Relaxed structures from a DFT study of these cases:
- the reaction Ag* + NH3(g) → Ag(NH3)* at a top Ag atom (originally bonded to 4 Cl) on AgCl(100)
- the reaction Ag(NH3)* + Cl* → Ag vacancy + AgCl(NH3)(g) at a top Ag atom (originally bonded to 4 Cl) on AgCl(100)
- the reaction Ag* + Cl* → Ag vacancy + AgCl(g) at a top Ag atom (originally bonded to 4 Cl) on AgCl(100)
- the reaction Ag* + Cl* + NH3(g) → Ag vacancy + AgCl(NH3)(g) at a top Ag atom (originally bonded to 4 Cl) on AgCl(100)
- the etch reaction AgCl(s) + NH3(g) → AgCl(NH3)(g) of bulk AgCl (Fm-3m)
- a top Ag atom (originally bonded to 4 Cl) carrying 1 NH3 on AgCl(100)

They can include metastable forms and reference structures, such as a clean host or a free molecule. Learned potentials proposed many of the starting structures, and made any amorphous part.

A slab (48 Ag, 48 Cl, 3 H and 1 N atoms), relaxed in r2SCAN+rVV10 with the first 24 atoms held:
100
Lattice="14.0213 0 0 5.3928 12.9428 0 0 0 27.5" pbc="T T F"
Cl 13.381 0.359 6.003
Cl 8.549 1.81 6.003
Cl 2.591 2.523 6
Cl 11.781 3.973 6.004
Cl 5.829 4.673 6.002
Cl 15.015 6.129 6.002
Cl 9.067 6.83 6.003
Cl 4.235 8.28 6.004
Cl 12.298 8.995 6
Cl 7.466 10.445 6.003
Cl 15.536 11.145 6.001
Cl 10.701 12.6 6.002
Ag 2.151 0.053 6.426
Ag 11.001 1.276 6.421
Ag 5.385 2.205 6.422
Ag 14.23 3.431 6.425
Ag 8.618 4.361 6.425
Ag 3.445 5.585 6.424
Ag 11.858 6.525 6.427
Ag 6.687 7.746 6.421
Ag 15.091 8.678 6.423
Ag 9.914 9.901 6.424
Ag 18.325 10.831 6.424
Ag 13.153 12.059 6.423
Ag 0.02 0.007 8.665
Ag 8.616 1.065 8.691
Ag 3.271 2.153 8.673
Ag 11.854 3.216 8.659
Ag 6.51 4.306 8.658
Ag 15.096 5.377 8.663
Ag 9.724 6.455 8.676
Ag 4.314 7.533 8.663
Ag 12.957 8.632 8.667
Ag 7.534 9.68 8.666
Ag 16.209 10.797 8.661
Ag 10.776 11.842 8.664
Cl 11.285 0.532 9.012
Cl 5.969 1.663 9.036
Cl 14.554 2.684 9.004
Cl 9.183 3.794 9.04
Cl 3.767 4.822 9.015
Cl 12.426 5.952 9.007
Cl 6.979 6.958 9.018
Cl 15.674 8.111 9.007
Cl 10.198 9.127 9.004
Cl 4.891 10.269 9.01
Cl 13.448 11.312 9.008
Cl 8.13 12.431 9.003
Cl 0.025 0.035 11.445
Cl 11.862 3.237 11.441
Cl 4.31 7.549 11.45
Cl 16.192 10.842 11.448
Cl 10.734 11.853 11.448
Cl 8.592 1.096 11.507
Cl 3.263 2.196 11.497
Cl 15.04 5.417 11.46
Cl 9.684 6.482 11.493
Cl 12.928 8.663 11.456
Cl 7.516 9.726 11.458
Cl 6.498 4.35 11.555
Ag 14.557 2.728 11.811
Ag 3.707 4.894 11.792
Ag 12.372 5.985 11.823
Ag 15.643 8.147 11.79
Ag 10.2 9.177 11.831
Ag 13.441 11.337 11.807
Ag 8.083 12.448 11.832
Ag 11.323 0.571 11.856
Ag 5.934 1.613 11.877
Ag 9.201 3.778 11.918
Ag 6.977 7.073 11.872
Ag 4.835 10.287 11.858
Ag 6.847 3.746 13.897
Ag 12.449 2.49 13.981
Ag 10.147 5.726 14.04
Ag 8.013 9.07 14.042
Ag 16.611 10.11 14.018
Ag 11.272 11.18 14.029
Ag 5.855 12.201 14.028
Ag 9.217 0.46 14.075
Ag 3.543 1.464 14.071
Ag 15.409 4.833 14.058
Ag 4.808 6.887 14.059
Ag 13.273 7.979 14.072
Cl 15.738 7.55 14.441
Cl 5.964 0.787 14.494
Cl 1.076 2.204 14.489
Cl 9.798 2.908 14.481
Cl 4.014 4.539 14.49
Cl 12.65 5.228 14.463
Cl 7.728 6.585 14.546
Cl 10.843 8.706 14.495
Cl 5.106 9.393 14.466
Cl 14.055 10.981 14.451
Cl 8.268 11.625 14.496
Cl 17.422 12.798 14.461
N 6.959 3.541 16.102
H 6.656 2.608 16.362
H 7.912 3.67 16.425
H 6.362 4.216 16.564

A slab (48 Ag, 48 Cl, 3 H and 1 N atoms), relaxed in r2SCAN+rVV10 with the first 24 atoms held:
100
Lattice="14.0213 0 0 5.3928 12.9428 0 0 0 27.5" pbc="T T F"
Cl 13.381 0.359 6.003
Cl 8.549 1.81 6.003
Cl 2.591 2.523 6
Cl 11.781 3.973 6.004
Cl 5.829 4.673 6.002
Cl 15.015 6.129 6.002
Cl 9.067 6.83 6.003
Cl 4.235 8.28 6.004
Cl 12.298 8.995 6
Cl 7.466 10.445 6.003
Cl 15.536 11.145 6.001
Cl 10.701 12.6 6.002
Ag 2.151 0.053 6.426
Ag 11.001 1.276 6.421
Ag 5.385 2.205 6.422
Ag 14.23 3.431 6.425
Ag 8.618 4.361 6.425
Ag 3.445 5.585 6.424
Ag 11.858 6.525 6.427
Ag 6.687 7.746 6.421
Ag 15.091 8.678 6.423
Ag 9.914 9.901 6.424
Ag 18.325 10.831 6.424
Ag 13.153 12.059 6.423
Ag 0.011 0.007 8.668
Ag 8.61 1.064 8.698
Ag 3.261 2.156 8.676
Ag 11.841 3.216 8.66
Ag 6.506 4.317 8.661
Ag 15.092 5.377 8.664
Ag 9.719 6.455 8.682
Ag 4.303 7.536 8.675
Ag 12.947 8.63 8.669
Ag 7.523 9.691 8.671
Ag 16.197 10.796 8.66
Ag 10.768 11.849 8.67
Cl 11.276 0.531 9.012
Cl 5.967 1.671 9.037
Cl 14.544 2.685 9.002
Cl 9.171 3.798 9.042
Cl 3.77 4.822 9.016
Cl 12.419 5.95 9.008
Cl 6.97 6.971 9.012
Cl 15.671 8.108 9.007
Cl 10.182 9.128 9.005
Cl 4.879 10.271 9.016
Cl 13.436 11.309 9.006
Cl 8.125 12.436 9.006
Cl 14.036 0.043 11.45
Cl 11.839 3.24 11.443
Cl 8.586 1.093 11.515
Cl 3.267 2.193 11.505
Cl 15.039 5.402 11.463
Cl 9.67 6.491 11.505
Cl 4.297 7.544 11.471
Cl 12.931 8.655 11.451
Cl 7.495 9.746 11.472
Cl 16.176 10.842 11.451
Cl 10.733 11.845 11.459
Cl 6.504 4.374 11.567
Ag 14.545 2.725 11.802
Ag 3.701 4.888 11.795
Ag 12.373 5.985 11.813
Ag 6.975 7.101 11.848
Ag 15.633 8.142 11.789
Ag 10.195 9.177 11.816
Ag 13.426 11.329 11.81
Ag 8.082 12.459 11.833
Ag 11.313 0.571 11.86
Ag 5.936 1.622 11.856
Ag 9.186 3.778 11.931
Ag 4.811 10.289 11.864
Ag 6.841 3.812 13.92
Ag 12.434 2.513 13.979
Ag 8.013 9.114 14.046
Ag 16.601 10.121 14.023
Ag 5.831 12.206 14.03
Ag 9.206 0.468 14.091
Ag 3.502 1.51 14.103
Ag 15.39 4.891 14.089
Ag 10.09 5.717 14.055
Ag 4.891 6.889 14.062
Ag 13.236 8.012 14.091
Ag 11.266 11.26 14.071
Cl 15.704 7.573 14.445
Cl 5.944 0.863 14.49
Cl 1.038 2.276 14.496
Cl 9.793 2.908 14.495
Cl 4.008 4.567 14.491
Cl 12.596 5.281 14.455
Cl 10.812 8.781 14.478
Cl 5.099 9.416 14.475
Cl 14.035 10.994 14.461
Cl 8.25 11.686 14.505
Cl 17.406 12.806 14.464
Cl 7.714 6.632 14.591
N 6.974 3.595 16.121
H 6.657 2.666 16.376
H 7.934 3.7 16.43
H 6.398 4.278 16.597

A slab (48 Ag, 48 Cl, 3 H and 1 N atoms), relaxed in r2SCAN+rVV10 with the first 24 atoms held:
100
Lattice="14.0213 0 0 5.3928 12.9428 0 0 0 27.5" pbc="T T F"
Cl 13.381 0.359 6.003
Cl 8.549 1.81 6.003
Cl 2.591 2.523 6
Cl 11.781 3.973 6.004
Cl 5.829 4.673 6.002
Cl 15.015 6.129 6.002
Cl 9.067 6.83 6.003
Cl 4.235 8.28 6.004
Cl 12.298 8.995 6
Cl 7.466 10.445 6.003
Cl 15.536 11.145 6.001
Cl 10.701 12.6 6.002
Ag 2.151 0.053 6.426
Ag 11.001 1.276 6.421
Ag 5.385 2.205 6.422
Ag 14.23 3.431 6.425
Ag 8.618 4.361 6.425
Ag 3.445 5.585 6.424
Ag 11.858 6.525 6.427
Ag 6.687 7.746 6.421
Ag 15.091 8.678 6.423
Ag 9.914 9.901 6.424
Ag 18.325 10.831 6.424
Ag 13.153 12.059 6.423
Ag 0.023 0.01 8.663
Ag 8.629 1.073 8.694
Ag 3.255 2.148 8.662
Ag 11.83 3.223 8.665
Ag 6.499 4.308 8.678
Ag 15.073 5.387 8.661
Ag 9.704 6.459 8.728
Ag 4.322 7.53 8.67
Ag 12.962 8.631 8.651
Ag 7.531 9.679 8.662
Ag 16.213 10.805 8.66
Ag 10.782 11.83 8.661
Cl 11.295 0.539 9.009
Cl 5.976 1.659 9.017
Cl 14.534 2.701 8.997
Cl 3.769 4.82 9.005
Cl 12.383 5.964 9.025
Cl 6.982 6.957 9.023
Cl 15.698 8.107 8.996
Cl 10.177 9.108 9.015
Cl 4.898 10.263 9.008
Cl 13.454 11.306 9.002
Cl 8.13 12.419 9.002
Cl 9.168 3.824 9.059
Cl 14.025 0.05 11.432
Cl 11.849 3.289 11.444
Cl 15.046 5.441 11.441
Cl 12.945 8.644 11.416
Cl 16.208 10.827 11.438
Cl 10.747 11.833 11.433
Cl 8.641 1.078 11.491
Cl 3.221 2.186 11.463
Cl 4.349 7.524 11.477
Cl 7.493 9.732 11.474
Cl 6.482 4.269 11.597
Cl 9.565 6.51 11.646
Ag 5.937 1.585 11.791
Ag 14.532 2.749 11.803
Ag 3.696 4.856 11.763
Ag 12.348 6.015 11.831
Ag 15.658 8.154 11.772
Ag 10.224 9.183 11.832
Ag 13.44 11.329 11.811
Ag 8.089 12.46 11.818
Ag 11.32 0.59 11.87
Ag 6.94 7.041 11.876
Ag 4.827 10.31 11.864
Ag 9.175 3.785 11.962
Ag 8.026 9.075 13.943
Ag 12.435 2.548 13.979
Ag 6.988 4.814 13.973
Ag 15.429 4.892 14.041
Ag 16.667 10.188 14.032
Ag 5.881 12.276 14.032
Ag 9.214 0.567 14.115
Ag 3.525 1.508 14.054
Ag 4.808 6.949 14.135
Ag 13.344 8.093 14.08
Ag 11.32 11.381 14.096
Ag 10.211 5.838 14.195
Cl 5.99 0.969 14.417
Cl 12.698 5.294 14.446
Cl 15.789 7.616 14.433
Cl 14.121 11.077 14.438
Cl 1.071 2.273 14.481
Cl 9.793 2.995 14.485
Cl 4.028 4.61 14.466
Cl 10.967 8.903 14.454
Cl 5.158 9.409 14.477
Cl 8.284 11.686 14.46
Cl 17.459 12.848 14.467
Cl 8.073 6.882 15.15
H 6.618 2.825 15.891
N 6.944 3.78 16.005
H 7.871 3.749 16.412
H 6.322 4.254 16.649

A molecule (1 Ag, 1 Cl, 3 H and 1 N atoms), relaxed in r2SCAN+rVV10:
6
pbc="F F F"
Ag 0.628 -0.999 0.379
Cl 1.775 -2.822 1.071
N -0.46 0.731 -0.277
H -1.093 0.505 -1.035
H 0.164 1.457 -0.61
H -1.014 1.128 0.473
